Relaxed structures from a DFT study of one Cd atom on free-standing pristine monolayer 1T-PtSe2

They can include metastable forms and reference structures, such as a clean host or a free molecule. Learned potentials proposed many of the starting structures, and made any amorphous part.

A slab (CdPt16Se32), relaxed in r2SCAN+rVV10:
49
Lattice="14.737 0 0 -7.3685 12.7626 0 0 0 17" pbc="T T F"
Se 4.656 2.69 6.147
Se 8.236 2.69 6.147
Se 6.446 5.79 6.147
Se 0.891 2.651 6.209
Se 12.001 2.651 6.209
Se -0.923 5.853 6.198
Se 2.758 5.853 6.192
Se 10.134 5.853 6.192
Se -2.763 9.04 6.198
Se 0.917 9.04 6.198
Se 4.597 9.071 6.209
Se 8.294 9.071 6.209
Se -4.629 12.211 6.209
Se -0.923 12.227 6.192
Se 2.784 12.211 6.209
Se 6.446 12.232 6.255
Pt 2.775 1.604 7.482
Pt 6.446 1.598 7.509
Pt 10.116 1.604 7.482
Pt -2.764 4.787 7.524
Pt 0.919 4.787 7.524
Pt 4.605 4.786 7.509
Pt 8.286 4.786 7.509
Pt -4.607 7.978 7.524
Pt -0.923 7.978 7.526
Pt 2.761 7.978 7.524
Pt 6.446 7.961 7.482
Pt -2.765 11.168 7.524
Pt 0.919 11.168 7.524
Pt -0.923 1.597 7.578
Pt -6.449 11.168 7.578
Pt 4.603 11.168 7.578
Se 4.603 0.546 8.828
Se 8.289 0.546 8.828
Se 2.772 3.716 8.828
Se 6.446 3.723 8.834
Se 10.119 3.716 8.828
Se -2.768 6.912 8.849
Se 0.923 6.912 8.849
Se 4.615 6.908 8.828
Se 8.276 6.908 8.828
Se -0.923 10.108 8.849
Se 0.957 0.554 8.896
Se 11.934 0.554 8.896
Se -0.923 3.74 8.87
Se -4.593 10.096 8.87
Se 2.747 10.096 8.87
Se 6.446 10.061 8.896
Cd 6.446 12.232 10.853

A slab (CdPt16Se32), relaxed in r2SCAN+rVV10:
49
Lattice="14.737 0 0 -7.3685 12.7626 0 0 0 17" pbc="T T F"
Se 4.611 2.66 6.049
Se 8.28 2.66 6.05
Se 6.445 5.849 6.048
Se 2.766 5.854 6.049
Se 10.122 5.855 6.048
Se 4.601 9.033 6.05
Se 8.289 9.03 6.048
Se 0.914 2.656 6.075
Se 11.977 2.655 6.074
Se -0.923 5.844 6.07
Se -2.763 9.041 6.062
Se 0.916 9.041 6.062
Se -4.612 12.233 6.069
Se -0.924 12.227 6.062
Se 2.765 12.233 6.07
Se 6.445 12.236 6.075
Pt 2.768 1.603 7.39
Pt 6.445 1.595 7.383
Pt 10.122 1.603 7.39
Pt 13.814 1.595 7.406
Pt 0.929 4.788 7.391
Pt 4.601 4.784 7.377
Pt 8.288 4.785 7.378
Pt 11.96 4.788 7.389
Pt -0.924 7.976 7.391
Pt 2.761 7.976 7.383
Pt 6.445 7.978 7.378
Pt 10.129 7.976 7.383
Pt -2.766 11.167 7.391
Pt 0.919 11.167 7.391
Pt 4.606 11.156 7.391
Pt 8.284 11.156 7.389
Se 0.93 0.524 8.735
Se 4.608 0.535 8.714
Se 8.282 0.535 8.714
Se 11.96 0.525 8.736
Se -0.924 3.735 8.735
Se 2.772 3.728 8.715
Se 6.444 3.725 8.704
Se 10.118 3.728 8.714
Se -2.771 6.915 8.714
Se 0.924 6.916 8.714
Se 4.605 6.911 8.703
Se 8.284 6.911 8.704
Se -4.608 10.097 8.714
Se -0.924 10.103 8.717
Se 2.761 10.097 8.714
Se 6.445 10.09 8.715
Cd -0.918 1.596 10.952

A slab (CdPt16Se32), relaxed in r2SCAN+rVV10:
49
Lattice="14.737 0 0 -7.3685 12.7626 0 0 0 17" pbc="T T F"
Se 8.303 2.712 6.149
Se 11.881 2.712 6.149
Se 10.092 5.812 6.149
Se 0.91 2.672 6.21
Se 4.537 2.672 6.21
Se -0.957 5.874 6.194
Se 2.724 5.875 6.199
Se 6.405 5.874 6.194
Se -2.796 9.093 6.21
Se 0.884 9.061 6.199
Se 4.564 9.062 6.199
Se 8.244 9.093 6.21
Se -0.983 12.233 6.21
Se 2.724 12.249 6.194
Se 6.43 12.234 6.21
Se -4.644 12.253 6.255
Pt 6.422 1.626 7.483
Pt 10.092 1.62 7.511
Pt 13.762 1.626 7.483
Pt 0.882 4.809 7.525
Pt 4.565 4.809 7.525
Pt 8.252 4.808 7.511
Pt 11.933 4.808 7.511
Pt -0.96 8 7.525
Pt 2.724 7.999 7.527
Pt 6.407 8 7.525
Pt 10.092 7.983 7.483
Pt 0.881 11.189 7.525
Pt 4.566 11.19 7.525
Pt 2.724 1.618 7.578
Pt -2.802 11.19 7.579
Pt 8.25 11.19 7.578
Se 8.248 0.567 8.829
Se 11.936 0.567 8.829
Se -0.971 3.738 8.829
Se 6.418 3.737 8.829
Se 10.092 3.745 8.836
Se -2.815 6.931 8.829
Se 8.262 6.931 8.829
Se 0.844 0.576 8.896
Se 4.604 0.576 8.897
Se 2.724 3.761 8.871
Se 0.878 6.934 8.851
Se 4.569 6.934 8.851
Se -4.644 10.083 8.897
Se -0.947 10.118 8.871
Se 2.724 10.13 8.851
Se 6.394 10.118 8.871
Cd -4.65 12.256 10.851

A slab (CdPt16Se32), relaxed in r2SCAN+rVV10:
49
Lattice="14.737 0 0 -7.3685 12.7626 0 0 0 17" pbc="T T F"
Se 8.099 8.726 6.949
Se -4.428 12.553 6.947
Se 6.428 12.241 7.028
Se 12.007 2.61 7.059
Se 0.943 2.691 7.146
Se 4.602 2.699 7.136
Se 8.293 2.657 7.093
Se 6.411 5.832 7.137
Se -0.931 5.867 7.077
Se 10.081 5.859 7.053
Se 0.901 9.04 7.077
Se 4.588 9.005 7.146
Se -2.814 9.07 7.064
Pt -6.242 11.049 7.058
Se 2.822 12.227 7.058
Se -0.954 12.27 7.053
Se 2.745 5.86 7.155
Pt -0.888 1.583 8.439
Pt 6.451 1.609 8.429
Pt 10.153 1.583 8.402
Pt 8.279 4.776 8.429
Pt 11.957 4.781 8.366
Pt -0.962 8 8.397
Pt 10.087 7.985 8.404
Pt 4.632 11.144 8.439
Pt -2.793 11.201 8.404
Pt 0.917 11.184 8.366
Pt 2.789 1.7 8.516
Pt 0.887 4.819 8.463
Pt 4.576 4.803 8.493
Pt 6.37 7.903 8.516
Pt 2.718 7.989 8.463
Se 8.304 0.527 9.717
Se 11.999 0.517 9.739
Se -0.979 3.749 9.741
Se 10.143 3.712 9.717
Se -2.804 6.901 9.696
Se -0.931 10.145 9.696
Se 2.711 10.14 9.741
Se 4.619 0.546 9.776
Se 6.449 3.722 9.782
Se 2.726 3.8 9.847
Se 4.52 6.907 9.847
Se 8.284 6.894 9.776
Se 0.856 6.951 9.767
Cd 8.259 11.185 9.784
Se -4.248 9.898 9.982
Se 0.936 0.974 10.052
Se 6.072 9.87 10.053

A slab (CdPt16Se32), relaxed in r2SCAN+rVV10:
49
Lattice="14.737 0 0 -7.3685 12.7626 0 0 0 17" pbc="T T F"
Se 7.701 11.544 5.978
Se 8.152 8.56 7.883
Se -4.256 12.604 7.891
Pt -5.901 10.859 7.978
Se -2.772 9.044 8.087
Cd 6.414 12.233 8.075
Se 10.118 5.734 8.203
Se -0.961 5.844 8.234
Se 0.903 9.077 8.243
Se -0.841 12.294 8.215
Se 0.831 2.649 8.286
Se 11.946 2.619 8.325
Se 4.598 2.731 8.267
Se 8.279 2.657 8.29
Se 6.388 5.841 8.273
Se 2.73 5.869 8.287
Se 4.564 9.127 8.292
Se 2.777 12.254 8.348
Pt 10.063 7.934 9.367
Pt -2.774 11.243 9.372
Pt -0.974 8.004 9.51
Pt 2.73 1.636 9.56
Pt 6.421 1.62 9.591
Pt 0.868 4.801 9.596
Pt 4.56 4.821 9.64
Pt 8.256 4.789 9.588
Pt 11.948 4.796 9.602
Pt 2.723 8.016 9.595
Pt 6.408 8.004 9.567
Pt 0.887 11.182 9.614
Pt 10.1 1.608 9.665
Pt 13.766 1.638 9.717
Pt 4.563 11.197 9.717
Se -4.958 10.291 10.219
Se 4.559 0.513 10.837
Se -2.843 7.01 10.82
Se 8.289 6.953 10.834
Se -1.057 10.119 10.827
Se 6.408 3.746 10.942
Se 10.097 3.76 10.946
Se 0.848 6.953 10.904
Se 6.329 10.045 10.949
Se 8.233 0.542 10.957
Se 11.943 0.555 11.022
Se 0.909 0.707 10.973
Se 2.692 3.738 10.952
Se -0.944 3.823 10.976
Se 4.556 6.977 10.957
Se 2.632 10.06 11.007

A slab (CdPt16Se32), relaxed in r2SCAN+rVV10:
49
Lattice="14.737 0 0 -7.3685 12.7626 0 0 0 17" pbc="T T F"
Se 7.559 11.578 6.415
Cd 5.542 12.753 7.206
Se 8.373 8.895 7.71
Se -4.438 12.231 7.709
Se 0.815 2.615 7.807
Se 4.602 2.668 7.804
Se 6.437 5.848 7.804
Se -0.949 5.858 7.844
Se 2.744 5.862 7.794
Se 0.901 9.061 7.844
Se 4.591 9.156 7.809
Se 8.259 2.677 7.871
Se 11.882 2.664 7.878
Se 10.133 5.858 7.881
Se -2.756 9.035 7.887
Se -0.926 12.226 7.881
Se 2.714 12.308 7.88
Pt -6.351 11.111 8.805
Pt 2.734 1.576 9.066
Pt 0.902 4.771 9.127
Pt 4.587 4.797 9.125
Pt 2.767 8.001 9.129
Pt 6.449 8.011 9.067
Pt 6.411 1.608 9.179
Pt 10.069 1.632 9.248
Pt -2.773 4.814 9.212
Pt 8.261 4.812 9.179
Pt -4.6 7.97 9.208
Pt -0.918 7.975 9.192
Pt -2.754 11.166 9.206
Pt 0.892 11.162 9.213
Pt 13.725 1.639 9.254
Pt 4.523 11.225 9.256
Se 0.864 0.413 10.254
Se 6.522 10.212 10.256
Se 2.737 3.696 10.426
Se 4.616 6.949 10.426
Se 8.233 0.54 10.55
Se 4.545 0.555 10.472
Se 6.405 3.747 10.485
Se 10.097 3.769 10.549
Se 0.929 6.908 10.498
Se 8.239 6.953 10.472
Se -4.702 10.161 10.46
Se 11.919 0.565 10.585
Se -0.9 3.837 10.551
Se -2.723 6.913 10.556
Se 2.676 10.028 10.553
Se -0.904 10.071 10.554

A slab (CdPt16Se32), relaxed in r2SCAN+rVV10:
49
Lattice="14.737 0 0 -7.3685 12.7626 0 0 0 17" pbc="T T F"
Se -6.409 12.102 6.266
Se 2.973 0.101 7.288
Se 8.207 8.699 7.758
Se 4.592 2.776 7.903
Se 10.084 5.72 7.937
Se -2.774 8.941 7.898
Se -0.991 12.219 7.901
Se 8.221 2.636 7.96
Se 11.905 2.627 8.02
Se 0.747 2.751 7.97
Se -0.971 5.847 8.014
Se 2.701 5.88 8.019
Se 6.383 5.856 7.978
Se 0.874 9.032 7.976
Se 4.554 9.106 8.029
Se 2.735 12.227 8.018
Pt -5.374 10.818 8.106
Cd 7.026 11.882 8.845
Pt 2.685 1.715 9.148
Pt 6.357 1.587 9.247
Pt 10.083 7.841 9.21
Pt -2.819 11.074 9.215
Pt 10.047 1.591 9.326
Pt 4.545 4.825 9.334
Pt 8.217 4.75 9.294
Pt 11.918 4.769 9.332
Pt -0.964 7.969 9.317
Pt 2.714 8.013 9.335
Pt 6.401 7.99 9.313
Pt 0.837 11.17 9.284
Pt 13.709 1.702 9.409
Pt 0.852 4.815 9.357
Pt 4.482 11.177 9.422
Se -4.761 10.064 10.344
Se 4.454 0.5 10.46
Se 8.172 0.526 10.609
Se 0.915 0.751 10.631
Se 2.706 3.722 10.649
Se 6.372 3.695 10.62
Se 10.054 3.715 10.646
Se -2.823 6.929 10.632
Se 8.248 6.879 10.603
Se -1.005 10.117 10.595
Se 11.889 0.561 10.687
Se -0.976 3.846 10.732
Se 0.877 6.958 10.702
Se 4.557 6.954 10.667
Se 6.271 10.026 10.734
Se 2.562 10.069 10.72

A slab (CdPt16Se32), relaxed in r2SCAN+rVV10:
49
Lattice="14.737 0 0 -7.3685 12.7626 0 0 0 17" pbc="T T F"
Cd 13.817 1.055 6.521
Se 6.448 11.342 7.007
Se 4.574 8.877 7.514
Se 8.322 8.878 7.514
Se -4.594 12.23 7.53
Se 2.753 12.23 7.529
Se 4.603 2.645 7.618
Se 8.293 2.645 7.618
Se 0.938 2.75 7.647
Se 11.959 2.75 7.648
Se 6.448 5.772 7.607
Se 2.763 5.868 7.648
Se 10.133 5.868 7.649
Se -2.765 9.033 7.643
Se 0.924 9.033 7.642
Se -0.921 12.229 7.603
Se -0.921 5.897 7.688
Pt 4.616 11.082 8.745
Pt 8.28 11.082 8.745
Pt 2.746 1.565 8.916
Pt 6.448 1.587 8.943
Pt 10.15 1.566 8.916
Pt 6.448 7.905 8.883
Pt -2.771 11.18 8.924
Pt 0.93 11.18 8.923
Pt -2.76 4.847 8.999
Pt 0.918 4.847 8.998
Pt 4.596 4.759 8.954
Pt 8.299 4.759 8.954
Pt -4.606 7.987 8.982
Pt -0.921 8.01 8.997
Pt 2.765 7.987 8.982
Pt -0.92 1.777 9.12
Se 0.853 0.444 10.125
Se 12.043 0.444 10.124
Se 6.448 10.068 10.111
Se 4.575 0.535 10.244
Se 8.321 0.535 10.245
Se -4.668 10.172 10.223
Se 2.827 10.172 10.222
Se 2.751 3.693 10.283
Se 6.448 3.702 10.277
Se 10.144 3.693 10.284
Se 4.619 6.898 10.27
Se 8.277 6.898 10.27
Se -2.758 6.957 10.347
Se 0.917 6.956 10.346
Se -0.92 10.155 10.276
Se -0.92 4.005 10.479

A slab (CdPt16Se32), relaxed in r2SCAN+rVV10:
49
Lattice="14.737 0 0 -7.3685 12.7626 0 0 0 17" pbc="T T F"
Se 11.609 2.899 6.944
Se 6.466 11.796 6.937
Se 1.287 2.876 7.005
Se 10.059 5.86 7.147
Se 8.26 8.969 7.142
Cd 13.798 1.584 7.217
Se 6.393 5.817 7.223
Se -0.918 5.875 7.217
Se -2.754 9.047 7.208
Se 4.556 9.015 7.245
Se -4.585 12.221 7.211
Se 4.607 2.624 7.292
Se 8.25 2.626 7.253
Se 2.731 5.866 7.294
Se 0.94 9.056 7.273
Se -0.899 12.242 7.273
Se 2.795 12.251 7.252
Pt 8.255 4.778 8.528
Pt 11.906 4.868 8.479
Pt 6.423 7.949 8.526
Pt 10.11 7.967 8.497
Pt 8.319 11.071 8.472
Pt 2.741 1.567 8.58
Pt 6.451 1.584 8.624
Pt 10.17 1.622 8.556
Pt 0.888 4.786 8.587
Pt 4.574 4.768 8.592
Pt -0.923 7.993 8.563
Pt 2.754 7.986 8.623
Pt -2.753 11.16 8.56
Pt 0.949 11.185 8.589
Pt 4.644 11.181 8.55
Se 10.126 3.763 9.849
Se 8.28 6.909 9.835
Se 6.476 10.075 9.842
Se 4.577 0.499 9.935
Se 8.356 0.541 9.934
Pt -0.723 1.735 9.944
Se 2.721 3.697 9.924
Se 6.437 3.729 9.912
Se -2.793 6.94 9.856
Se 0.879 6.912 9.938
Se 4.603 6.901 9.912
Se -4.604 10.073 9.852
Se -0.912 10.113 9.898
Se 2.803 10.156 9.93
Se 1.092 0.228 10.026
Se 11.962 0.515 9.967
Se -1.101 4.06 10.063
